Relaxed crystal structures

GeSb2O5 (Cmc21), relaxed in HSE06:
{"group": "Cmc2_1", "cell": {"a": 16.697, "b": 5.176, "c": 5.467}, "sites": [["Sb", "8b", 0.1614, 0.1851, 0], ["Ge", "4a", 0, 0.3014, 0.4421], ["O", "4a", 0, 0.4328, 0.7386], ["O", "8b", 0.086, 0.1206, 0.3883], ["O", "8b", 0.2207, 0.0658, 0.6991]]}

Sb2SiO5 (Cmc21), relaxed in HSE06:
{"group": "Cmc2_1", "cell": {"a": 16.309, "b": 5.078, "c": 5.374}, "sites": [["Sb", "8b", 0.1588, 0.1878, 0], ["Si", "4a", 0, 0.3121, 0.4363], ["O", "4a", 0, 0.4778, 0.7], ["O", "8b", 0.0822, 0.1353, 0.4119], ["O", "8b", 0.2215, 0.0606, 0.7039]]}

Sb2SiO5 (C2/c), relaxed in HSE06:
{"group": "C2/c", "cell": {"a": 17.111, "b": 4.899, "c": 5.507, "beta": 100.94}, "sites": [["Sb", "8f", 0.1565, 0.31, 0.2815], ["Si", "4e", 0, 0.8117, 0.25], ["O", "4a", 0, 0, 0], ["O", "8f", 0.0805, 0.3672, 0.8138], ["O", "8f", 0.2172, 0.449, 0.6023]]}

Bi2SiO5 (C2/c), relaxed in HSE06:
{"group": "C2/c", "cell": {"a": 15.327, "b": 5.478, "c": 5.331, "beta": 93.84}, "sites": [["Bi", "8f", 0.1661, 0.2841, 0.2175], ["Si", "4e", 0, 0.8206, 0.25], ["O", "4a", 0, 0, 0], ["O", "8f", 0.0904, 0.3287, 0.7789], ["O", "8f", 0.2493, 0.5016, 0.4973]]}
